Relaxed structures: I41md TaAs(101) on I4/mmm SrGa4(101)

6 cells of TaAs(101) on 5 of SrGa4(101), with [11-1] along [11-1]; the film is strained by +4.6% and −3.3% in the plane and −0.2% along its normal. The learned potential PET-MAD placed the film on the substrate, for up to three pairs of terminations. DFT then relaxed up to 6 Å on each side of the interface, with the rest of the substrate held and the rest of the film rigid, and the same atoms of each slab alone.

The interface (48 As, 60 Ga, 15 Sr and 48 Ta atoms), relaxed in r2SCAN+rVV10:
171
Lattice="-2.2026 5.7591 0 -19.8234 -5.7591 0 0 0 38.4" pbc="T T F"
Ga -19.815 -5.728 6.838
Ga -17.612 0.032 6.838
Ga -13.207 0.032 6.838
Ga -8.802 0.032 6.838
Ga -4.396 0.032 6.838
Ga -19.812 -1.09 7.066
Ga -15.406 -1.09 7.066
Ga -11.001 -1.09 7.066
Ga -6.596 -1.09 7.066
Ga -4.393 4.669 7.066
Sr -17.613 -3.447 8.134
Sr -13.207 -3.447 8.134
Sr -11.005 2.312 8.134
Sr -6.6 2.312 8.134
Sr -2.194 2.312 8.134
Ga -17.628 -0.073 9.406
Ga -13.223 -0.073 9.406
Ga -8.818 -0.073 9.406
Ga -4.412 -0.073 9.406
Ga -2.21 5.686 9.406
Ga -19.83 -1.413 9.757
Ga -15.425 -1.413 9.757
Ga -11.02 -1.413 9.757
Ga -6.615 -1.413 9.757
Ga -4.412 4.346 9.757
Ga -19.818 -3.686 10.822
Ga -15.413 -3.686 10.822
Ga -13.21 2.073 10.822
Ga -8.805 2.073 10.822
Ga -4.399 2.073 10.822
Ga -17.618 -5.033 11.32
Ga -15.416 0.726 11.32
Ga -11.01 0.726 11.32
Ga -6.605 0.726 11.32
Ga -2.2 0.726 11.32
Sr -17.621 -1.685 12.368
Sr -13.216 -1.685 12.368
Sr -8.81 -1.685 12.368
Sr -6.608 4.074 12.368
Sr -2.203 4.074 12.368
Ga -15.468 -4.111 13.411
Ga -19.849 -4.011 13.424
Ga -8.79 1.5 13.42
Ga -13.158 1.726 13.434
Ga -4.435 1.684 13.391
Ga -6.569 0.201 13.819
Ga -11.01 0.22 13.874
Ga -19.865 0.321 13.913
Ga -2.245 0.423 13.908
Ga -15.404 0.467 13.882
Ga -15.442 -1.877 14.737
Ga -8.779 3.627 14.821
Ga -4.481 3.796 14.942
Ga -11.15 2.501 15.115
Ga -19.925 -1.862 15.217
Ga -17.672 -3.203 15.289
Ga -11.091 -1.846 15.346
Ga -6.576 2.257 15.39
Ga -13.29 -3.14 15.51
Ga -2.351 2.659 15.644
Sr -4.383 -0.032 16.228
Sr -0.267 0.39 16.398
Sr -17.416 -0.059 16.506
Sr -13.464 0.307 16.469
Sr -8.449 -0.397 16.565
Ga -15.398 -2.452 17.131
Ga -10.723 1.496 17.276
Ga -8.496 2.879 17.306
Ga -17.405 -3.94 17.693
Ga -4.804 3.455 17.711
Ga -20.076 -0.769 18.097
Ga -6.412 1.479 18.057
Ga -13.129 -2.77 18.182
Ga -10.981 -1.056 18.159
Ga -2.359 3.515 18.235
As -15.413 -0.035 19.052
As -12.452 1.889 19.108
As -18.278 -2.005 19.218
As -7.371 -1.858 19.232
As -4.35 0.015 19.198
As -1.26 1.625 19.222
Ta -15.723 -2.628 19.764
Ta -9.973 1.295 19.824
Ta -7.015 3.325 19.82
Ta -4.053 4.993 19.844
Ta -18.646 -4.533 19.919
Ta -12.949 -0.597 19.931
Ta -9.641 -1.752 20.52
Ta -20.547 -1.886 20.59
Ta -17.588 0.115 20.563
Ta -6.613 0.21 20.559
Ta -14.715 2.012 20.581
Ta -3.622 2.058 20.566
As -8.208 1.93 21.636
As -16.94 -3.87 21.675
As -14.086 -1.99 21.69
As -11.148 -0.006 21.679
As -5.267 3.767 21.687
As -2.301 5.653 21.682
As -7.88 -1.199 22.433
As -10.805 -3.136 22.456
As -18.858 -1.24 22.469
As -15.934 0.673 22.481
As -4.914 0.701 22.465
As -1.97 2.577 22.499
Ta -19.245 -3.728 23.037
Ta -2.373 0.111 23.049
Ta -10.465 2.08 23.043
Ta -7.536 3.995 23.044
Ta -16.331 -1.784 23.061
Ta -13.396 0.136 23.053
Ta -10.126 -1.047 23.839
Ta -7.192 0.876 23.828
Ta -13.061 -2.983 23.856
Ta -21.127 -1.071 23.865
Ta -18.196 0.853 23.857
Ta -4.243 2.779 23.857
As -17.537 -3.104 24.948
As -14.6 -1.184 24.948
As -11.663 0.736 24.948
As -0.65 0.736 24.948
As -8.727 2.655 24.948
As -5.79 4.575 24.948
As -11.355 -2.378 25.765
As -19.431 -0.458 25.765
As -8.418 -0.458 25.765
As -16.494 1.462 25.765
As -5.481 1.462 25.765
As -2.544 3.381 25.765
Ta -19.825 -2.933 26.303
Ta -16.889 -1.013 26.303
Ta -5.875 -1.013 26.303
Ta -13.952 0.906 26.303
Ta -2.939 0.906 26.303
Ta -11.015 2.826 26.303
Ta -16.553 -4.13 27.155
Ta -13.616 -2.211 27.155
Ta -21.692 -0.291 27.155
Ta -10.679 -0.291 27.155
Ta -7.742 1.629 27.155
Ta -4.806 3.548 27.155
As -18.133 -2.32 28.164
As -15.197 -0.4 28.164
As -4.184 -0.4 28.164
As -12.26 1.519 28.164
As -1.247 1.519 28.164
As -9.323 3.439 28.164
As -14.832 -3.501 29.141
As -11.896 -1.582 29.141
As -19.972 0.338 29.141
As -8.959 0.338 29.141
As -6.022 2.258 29.141
As -3.085 4.177 29.141
Ta -20.362 -2.228 29.63
Ta -9.349 -2.228 29.63
Ta -17.425 -0.308 29.63
Ta -6.412 -0.308 29.63
Ta -14.489 1.611 29.63
Ta -3.476 1.611 29.63
Ta -17.185 -3.147 30.293
Ta -14.248 -1.227 30.293
Ta -11.312 0.692 30.293
Ta -0.299 0.692 30.293
Ta -8.375 2.612 30.293
Ta -5.438 4.532 30.293
As -18.747 -1.764 31.623
As -7.734 -1.764 31.623
As -15.81 0.156 31.623
As -4.797 0.156 31.623
As -12.873 2.075 31.623
As -1.86 2.075 31.623

The strained slab of I41md TaAs(101) alone (48 As and 48 Ta atoms), relaxed in r2SCAN+rVV10:
96
Lattice="-2.2026 5.7591 0 -19.8234 -5.7591 0 0 0 25.6" pbc="T T F"
As -18.378 -1.889 6.537
As -7.365 -1.889 6.537
As -15.441 0.031 6.537
As -4.428 0.031 6.537
As -12.504 1.95 6.537
As -1.491 1.95 6.537
Ta -18.904 -4.281 7.394
Ta -15.967 -2.361 7.394
Ta -13.03 -0.442 7.394
Ta -2.017 -0.442 7.394
Ta -10.093 1.478 7.394
Ta -7.156 3.398 7.394
Ta -20.582 -1.812 8.035
Ta -9.569 -1.812 8.035
Ta -17.646 0.108 8.035
Ta -6.633 0.108 8.035
Ta -14.709 2.027 8.035
Ta -3.696 2.027 8.035
As -17.037 -3.882 9.103
As -14.1 -1.962 9.103
As -11.164 -0.042 9.103
As -0.151 -0.042 9.103
As -8.227 1.877 9.103
As -5.29 3.797 9.103
As -10.84 -3.111 9.933
As -18.916 -1.191 9.933
As -7.903 -1.191 9.933
As -15.979 0.728 9.933
As -4.966 0.728 9.933
As -2.03 2.648 9.933
Ta -19.308 -3.677 10.459
Ta -16.371 -1.757 10.459
Ta -13.434 0.163 10.459
Ta -2.421 0.162 10.459
Ta -10.498 2.082 10.459
Ta -7.561 4.002 10.459
Ta -13.116 -2.932 11.296
Ta -21.192 -1.012 11.296
Ta -10.179 -1.012 11.296
Ta -18.255 0.908 11.296
Ta -7.242 0.908 11.296
Ta -4.306 2.827 11.296
As -17.59 -3.056 12.389
As -14.653 -1.136 12.389
As -11.716 0.783 12.389
As -0.703 0.783 12.389
As -8.779 2.703 12.389
As -5.842 4.623 12.389
As -11.407 -2.33 13.206
As -19.483 -0.41 13.206
As -8.47 -0.41 13.206
As -16.546 1.51 13.206
As -5.533 1.51 13.206
As -2.597 3.429 13.206
Ta -19.878 -2.885 13.744
Ta -16.941 -0.966 13.744
Ta -5.928 -0.966 13.744
Ta -14.004 0.954 13.744
Ta -2.991 0.954 13.744
Ta -11.067 2.874 13.744
Ta -16.605 -4.083 14.596
Ta -13.668 -2.163 14.596
Ta -21.745 -0.243 14.596
Ta -10.732 -0.243 14.596
Ta -7.795 1.676 14.596
Ta -4.858 3.596 14.596
As -18.186 -2.272 15.606
As -15.249 -0.353 15.606
As -4.236 -0.352 15.606
As -12.312 1.567 15.606
As -1.299 1.567 15.606
As -9.375 3.487 15.606
As -14.885 -3.454 16.582
As -11.948 -1.534 16.582
As -20.024 0.386 16.582
As -9.011 0.386 16.582
As -6.074 2.305 16.582
As -3.138 4.225 16.582
Ta -20.415 -2.18 17.071
Ta -9.402 -2.18 17.071
Ta -17.478 -0.26 17.071
Ta -6.465 -0.26 17.071
Ta -14.541 1.659 17.071
Ta -3.528 1.659 17.071
Ta -17.238 -3.099 17.734
Ta -14.301 -1.18 17.734
Ta -11.364 0.74 17.734
Ta -0.351 0.74 17.734
Ta -8.427 2.66 17.734
Ta -5.49 4.58 17.734
As -18.799 -1.716 19.064
As -7.786 -1.716 19.064
As -15.862 0.204 19.064
As -4.849 0.204 19.064
As -12.925 2.123 19.064
As -1.912 2.123 19.064

The interface (48 As, 60 Ga, 15 Sr and 48 Ta atoms), relaxed in r2SCAN+rVV10:
171
Lattice="-2.2026 5.7591 0 -19.8234 -5.7591 0 0 0 38.4" pbc="T T F"
Sr -19.827 0.564 6.918
Sr -15.422 0.564 6.918
Sr -11.016 0.564 6.918
Sr -6.611 0.564 6.918
Sr -2.206 0.564 6.918
Ga -17.623 -1.826 7.463
Ga -13.218 -1.826 7.463
Ga -8.812 -1.826 7.463
Ga -6.61 3.933 7.463
Ga -2.205 3.933 7.463
Ga -19.825 -3.034 8.145
Ga -15.42 -3.034 8.145
Ga -11.014 -3.034 8.145
Ga -8.812 2.725 8.145
Ga -4.407 2.725 8.145
Ga -19.826 -5.431 9.216
Ga -17.623 0.328 9.216
Ga -13.218 0.328 9.216
Ga -8.813 0.328 9.216
Ga -4.408 0.328 9.216
Ga -19.828 -1.003 9.767
Ga -15.423 -1.003 9.767
Ga -11.018 -1.003 9.767
Ga -6.612 -1.003 9.767
Ga -4.41 4.756 9.767
Sr -17.623 -3.39 10.76
Sr -13.218 -3.39 10.76
Sr -11.016 2.369 10.76
Sr -6.61 2.369 10.76
Sr -2.205 2.369 10.76
Ga -17.621 -0.069 11.805
Ga -13.216 -0.069 11.805
Ga -8.811 -0.069 11.805
Ga -4.406 -0.069 11.805
Ga -2.203 5.69 11.805
Ga -19.823 -1.373 12.341
Ga -15.418 -1.373 12.341
Ga -11.013 -1.373 12.341
Ga -6.608 -1.373 12.341
Ga -4.405 4.386 12.341
Ga -15.374 -3.684 13.156
Ga -13.159 2.045 13.343
Ga -8.839 2.07 13.312
Ga -4.448 2.076 13.259
Ga -19.849 -3.689 13.387
Ga -17.566 -4.964 13.774
Ga -2.276 0.721 13.831
Ga -15.411 0.77 13.789
Ga -6.648 0.758 13.804
Ga -10.963 0.719 13.961
Sr -17.599 -1.733 14.817
Sr -13.102 -1.728 14.766
Sr -8.862 -1.685 14.789
Sr -2.196 4.132 14.928
Sr -6.879 3.857 15.309
Ga -15.277 -4.218 15.622
Ga -4.438 1.427 15.723
Ga -20.121 -4.211 15.914
Ga -13.075 1.585 15.899
Ga -9.232 1.741 16.019
Ga -15.208 0.129 16.275
Ga -7.056 0.569 16.323
Ga -19.806 0.601 16.379
Ga -2.344 0.099 16.496
Ga -11.121 0.106 16.869
Ga -15.015 -2.239 17.189
Ga -4.247 3.424 17.358
Ga -18.261 -3.022 17.537
Ga -9.876 -2.642 17.818
Ga -7.677 -1.242 17.85
Ga -1.809 2.643 17.857
Ga -19.829 -1.17 18.032
Ga -16.983 0.657 18.068
Ga -5.384 0.951 18.109
Ga -14.517 1.988 18.07
As -7.715 3.457 18.944
As -13.592 -0.393 19.076
As -2.609 -0.278 19.075
As -10.538 1.421 19.101
As -19.54 -4.398 19.203
As -16.531 -2.275 19.199
Ta -11.145 -1.033 19.622
Ta -16.982 -4.828 19.702
Ta -7.995 0.95 19.662
Ta -2.291 4.609 19.655
Ta -14.073 -2.833 19.76
Ta -5.256 2.975 19.824
Ta -7.724 -2.119 20.415
Ta -12.889 1.709 20.411
Ta -18.863 -2.159 20.454
Ta -15.859 -0.162 20.497
Ta -4.834 -0.239 20.457
Ta -1.918 1.737 20.523
As -12.278 -2.291 21.549
As -20.392 -0.39 21.548
As -9.338 -0.379 21.468
As -15.264 -4.212 21.568
As -6.406 1.529 21.573
As -3.48 3.491 21.598
As -17.123 -1.557 22.35
As -11.218 2.284 22.329
As -20.042 -3.475 22.396
As -6.095 -1.584 22.357
As -14.139 0.371 22.361
As -3.164 0.36 22.384
Ta -17.51 -4.037 22.934
Ta -14.567 -2.106 22.934
Ta -11.604 -0.192 22.913
Ta -8.688 1.701 22.918
Ta -5.761 3.643 22.944
Ta -2.816 5.576 22.956
Ta -19.376 -1.377 23.747
Ta -8.365 -1.378 23.716
Ta -16.43 0.535 23.731
Ta -5.426 0.519 23.745
Ta -13.486 2.461 23.732
Ta -2.486 2.451 23.756
As -18.71 -5.35 24.835
As -15.773 -3.431 24.835
As -12.836 -1.511 24.835
As -9.9 0.409 24.835
As -6.963 2.329 24.835
As -4.026 4.248 24.835
As -20.604 -2.704 25.652
As -9.591 -2.704 25.652
As -17.667 -0.785 25.652
As -6.654 -0.785 25.652
As -14.73 1.135 25.652
As -3.717 1.135 25.652
Ta -18.062 -3.26 26.19
Ta -15.125 -1.34 26.19
Ta -12.188 0.579 26.19
Ta -1.175 0.579 26.19
Ta -9.251 2.499 26.19
Ta -6.314 4.419 26.19
Ta -11.852 -2.538 27.042
Ta -19.928 -0.618 27.042
Ta -8.915 -0.618 27.042
Ta -16.992 1.302 27.042
Ta -5.979 1.302 27.042
Ta -3.042 3.221 27.042
As -19.306 -4.567 28.051
As -16.37 -2.647 28.051
As -13.433 -0.727 28.051
As -10.496 1.192 28.051
As -7.559 3.112 28.051
As -4.622 5.032 28.051
As -21.145 -1.909 29.028
As -10.132 -1.909 29.028
As -18.208 0.011 29.028
As -7.195 0.011 29.028
As -15.271 1.931 29.028
As -4.258 1.931 29.028
Ta -18.599 -2.555 29.517
Ta -15.662 -0.635 29.517
Ta -4.649 -0.635 29.517
Ta -12.725 1.285 29.517
Ta -1.712 1.285 29.517
Ta -9.788 3.204 29.517
Ta -15.421 -3.474 30.18
Ta -12.485 -1.554 30.18
Ta -20.561 0.365 30.18
Ta -9.548 0.365 30.18
Ta -6.611 2.285 30.18
Ta -3.674 4.205 30.18
As -19.919 -4.011 31.51
As -16.983 -2.091 31.51
As -14.046 -0.171 31.51
As -3.033 -0.171 31.51
As -11.109 1.749 31.51
As -8.172 3.668 31.51

The interface (48 As, 60 Ga, 15 Sr and 48 Ta atoms), relaxed in r2SCAN+rVV10:
171
Lattice="-2.2026 5.7591 0 -19.8234 -5.7591 0 0 0 38.4" pbc="T T F"
Ga -19.815 -5.728 7.088
Ga -17.612 0.032 7.088
Ga -13.207 0.032 7.088
Ga -8.802 0.032 7.088
Ga -4.396 0.032 7.088
Ga -19.812 -1.09 7.316
Ga -15.406 -1.09 7.316
Ga -11.001 -1.09 7.316
Ga -6.596 -1.09 7.316
Ga -4.393 4.669 7.316
Sr -17.613 -3.447 8.384
Sr -13.207 -3.447 8.384
Sr -11.005 2.312 8.384
Sr -6.6 2.312 8.384
Sr -2.194 2.312 8.384
Ga -17.628 -0.073 9.655
Ga -13.223 -0.073 9.655
Ga -8.818 -0.073 9.655
Ga -4.412 -0.073 9.655
Ga -2.21 5.686 9.655
Ga -19.83 -1.413 10.007
Ga -15.425 -1.413 10.007
Ga -11.02 -1.413 10.007
Ga -6.615 -1.413 10.007
Ga -4.412 4.346 10.007
Ga -19.818 -3.686 11.072
Ga -15.413 -3.686 11.072
Ga -13.21 2.073 11.072
Ga -8.805 2.073 11.072
Ga -4.399 2.073 11.072
Ga -17.618 -5.033 11.57
Ga -15.416 0.726 11.57
Ga -11.01 0.726 11.57
Ga -6.605 0.726 11.57
Ga -2.2 0.726 11.57
Sr -17.621 -1.685 12.618
Sr -13.216 -1.685 12.618
Sr -8.81 -1.685 12.618
Sr -6.608 4.074 12.618
Sr -2.203 4.074 12.618
Ga -4.414 1.562 13.641
Ga -19.816 -4.052 13.654
Ga -15.398 -4.054 13.707
Ga -13.262 1.635 13.665
Ga -8.783 1.649 13.658
Ga -2.175 0.307 14.079
Ga -19.814 0.391 14.135
Ga -11.024 0.369 14.127
Ga -15.463 0.274 14.2
Ga -6.606 0.258 14.212
Ga -4.357 3.714 15.004
Ga -19.827 -1.885 15.143
Ga -11.078 -1.926 15.131
Ga -8.765 3.734 15.362
Ga -15.553 -1.932 15.455
Ga -13.317 -3.271 15.568
Ga -2.055 2.427 15.628
Ga -11.066 2.53 15.629
Ga -17.802 -3.221 15.695
Ga -6.542 2.41 15.672
Sr -2.308 5.621 16.519
Sr -4.073 -0.173 16.704
Sr -8.911 0.257 16.725
Sr -13.098 0.158 16.792
Sr -17.847 0.415 16.926
Ga -4.318 3.067 17.433
Ga -10.921 -2.16 17.71
Ga -18.515 -3.603 18.093
Ga -13.017 -3.481 18.103
Ga -15.711 -1.512 18.088
Ga -6.602 -1.318 18.181
Ga -6.127 1.373 18.161
Ga -2.157 1.946 18.199
Ga -10.819 2.764 18.223
Ga -20.017 -1.601 18.326
As -10.853 0.427 19.387
As -19.576 -5.372 19.5
As -16.478 -3.476 19.453
As -13.642 -1.385 19.485
As -7.907 2.403 19.466
As -4.949 4.304 19.471
As -18.5 -0.693 20.252
As -15.582 1.205 20.298
As -4.646 1.202 20.305
As -10.435 -2.604 20.358
As -7.55 -0.664 20.412
As -1.642 3.147 20.374
Ta -2.053 0.652 20.775
Ta -18.887 -3.194 20.87
Ta -16.018 -1.286 20.866
Ta -5.002 -1.28 20.904
Ta -13.03 0.685 20.909
Ta -10.132 2.545 20.927
Ta -15.659 -4.391 21.711
Ta -12.733 -2.447 21.71
Ta -20.745 -0.515 21.7
Ta -9.82 -0.504 21.69
Ta -3.959 3.305 21.66
Ta -6.855 1.408 21.752
As -20.151 -4.512 22.758
As -17.205 -2.586 22.776
As -14.278 -0.662 22.778
As -3.256 -0.645 22.759
As -11.344 1.262 22.807
As -8.407 3.186 22.807
As -13.954 -3.775 23.596
As -11.019 -1.852 23.6
As -19.086 0.055 23.613
As -8.091 0.065 23.604
As -5.137 1.991 23.605
As -2.213 3.907 23.571
Ta -19.486 -2.418 24.136
Ta -16.543 -0.49 24.142
Ta -5.532 -0.481 24.146
Ta -13.614 1.434 24.147
Ta -2.595 1.435 24.133
Ta -8.475 -2.401 24.156
Ta -19.157 -5.513 24.962
Ta -16.22 -3.594 24.962
Ta -13.283 -1.674 24.962
Ta -10.347 0.246 24.962
Ta -7.41 2.166 24.962
Ta -4.473 4.085 24.962
As -17.766 -1.797 26.056
As -6.753 -1.797 26.056
As -14.829 0.122 26.056
As -3.816 0.122 26.056
As -11.892 2.042 26.056
As -0.879 2.042 26.056
As -17.494 -4.839 26.884
As -14.557 -2.919 26.884
As -11.62 -0.999 26.884
As -8.683 0.92 26.884
As -5.746 2.84 26.884
As -2.81 4.76 26.884
Ta -20.073 -1.583 27.355
Ta -9.06 -1.583 27.355
Ta -17.136 0.336 27.355
Ta -6.123 0.336 27.355
Ta -14.199 2.256 27.355
Ta -3.186 2.256 27.355
Ta -19.743 -4.719 28.314
Ta -16.806 -2.8 28.314
Ta -13.869 -0.88 28.314
Ta -10.932 1.04 28.314
Ta -7.995 2.959 28.314
Ta -5.059 4.879 28.314
As -10.312 -2.858 29.168
As -18.389 -0.939 29.168
As -7.375 -0.939 29.168
As -15.452 0.981 29.168
As -4.439 0.981 29.168
As -1.502 2.901 29.168
As -18.055 -4.073 30.383
As -15.118 -2.154 30.383
As -12.181 -0.234 30.383
As -1.168 -0.234 30.383
As -9.244 1.686 30.383
As -6.307 3.605 30.383
Ta -12.43 -2.844 30.644
Ta -20.507 -0.924 30.644
Ta -9.494 -0.924 30.644
Ta -17.57 0.995 30.644
Ta -6.557 0.995 30.644
Ta -3.62 2.915 30.644
Ta -20.564 -3.574 31.352
Ta -17.627 -1.654 31.352
Ta -6.614 -1.654 31.352
Ta -14.691 0.266 31.352
Ta -3.678 0.266 31.352
Ta -11.754 2.185 31.352

The strained slab of I41md TaAs(101) alone (48 As and 48 Ta atoms), relaxed in r2SCAN+rVV10:
96
Lattice="-2.2026 5.7591 0 -19.8234 -5.7591 0 0 0 25.6" pbc="T T F"
As -19.606 -5.284 6.898
As -16.67 -3.364 6.898
As -13.733 -1.445 6.898
As -10.796 0.475 6.898
As -7.859 2.395 6.898
As -4.922 4.315 6.898
As -10.507 -2.602 7.63
As -18.583 -0.682 7.63
As -7.57 -0.682 7.63
As -15.646 1.238 7.63
As -4.633 1.238 7.63
As -1.696 3.157 7.63
Ta -18.942 -3.152 8.272
Ta -16.005 -1.232 8.272
Ta -4.992 -1.232 8.272
Ta -13.068 0.688 8.272
Ta -2.055 0.688 8.272
Ta -10.132 2.607 8.272
Ta -15.691 -4.366 9.015
Ta -12.754 -2.446 9.015
Ta -20.83 -0.527 9.015
Ta -9.817 -0.526 9.015
Ta -6.88 1.393 9.015
Ta -3.943 3.313 9.015
As -20.156 -4.485 10.169
As -17.219 -2.565 10.169
As -14.282 -0.646 10.169
As -3.269 -0.645 10.169
As -11.346 1.274 10.169
As -8.409 3.194 10.169
As -13.979 -3.754 10.979
As -11.042 -1.834 10.979
As -19.119 0.086 10.979
As -8.106 0.086 10.979
As -5.169 2.005 10.979
As -2.232 3.925 10.979
Ta -19.512 -2.387 11.554
Ta -8.499 -2.387 11.554
Ta -16.575 -0.468 11.554
Ta -5.562 -0.468 11.554
Ta -13.639 1.452 11.554
Ta -2.625 1.452 11.554
Ta -19.175 -5.508 12.365
Ta -16.238 -3.588 12.365
Ta -13.301 -1.669 12.365
Ta -10.364 0.251 12.365
Ta -7.428 2.171 12.365
Ta -4.491 4.091 12.365
As -17.784 -1.792 13.459
As -6.771 -1.792 13.459
As -14.847 0.128 13.459
As -3.834 0.128 13.459
As -11.91 2.047 13.459
As -0.897 2.047 13.459
As -17.512 -4.833 14.286
As -14.575 -2.913 14.286
As -11.638 -0.994 14.286
As -8.701 0.926 14.286
As -5.764 2.846 14.286
As -2.827 4.765 14.286
Ta -20.091 -1.578 14.758
Ta -9.078 -1.578 14.758
Ta -17.154 0.342 14.758
Ta -6.141 0.342 14.758
Ta -14.217 2.261 14.758
Ta -3.204 2.261 14.758
Ta -19.761 -4.714 15.717
Ta -16.824 -2.794 15.717
Ta -13.887 -0.875 15.717
Ta -10.95 1.045 15.717
Ta -8.013 2.965 15.717
Ta -5.076 4.885 15.717
As -10.33 -2.853 16.571
As -18.406 -0.933 16.571
As -7.393 -0.933 16.571
As -15.47 0.986 16.571
As -4.457 0.987 16.571
As -1.52 2.906 16.571
As -18.073 -4.068 17.785
As -15.136 -2.148 17.785
As -12.199 -0.229 17.785
As -1.186 -0.229 17.785
As -9.262 1.691 17.785
As -6.325 3.611 17.785
Ta -12.448 -2.839 18.046
Ta -20.524 -0.919 18.046
Ta -9.511 -0.919 18.046
Ta -17.588 1.001 18.046
Ta -6.575 1.001 18.046
Ta -3.638 2.92 18.046
Ta -20.582 -3.568 18.755
Ta -17.645 -1.649 18.755
Ta -6.632 -1.649 18.755
Ta -14.709 0.271 18.755
Ta -3.696 0.271 18.755
Ta -11.772 2.191 18.755
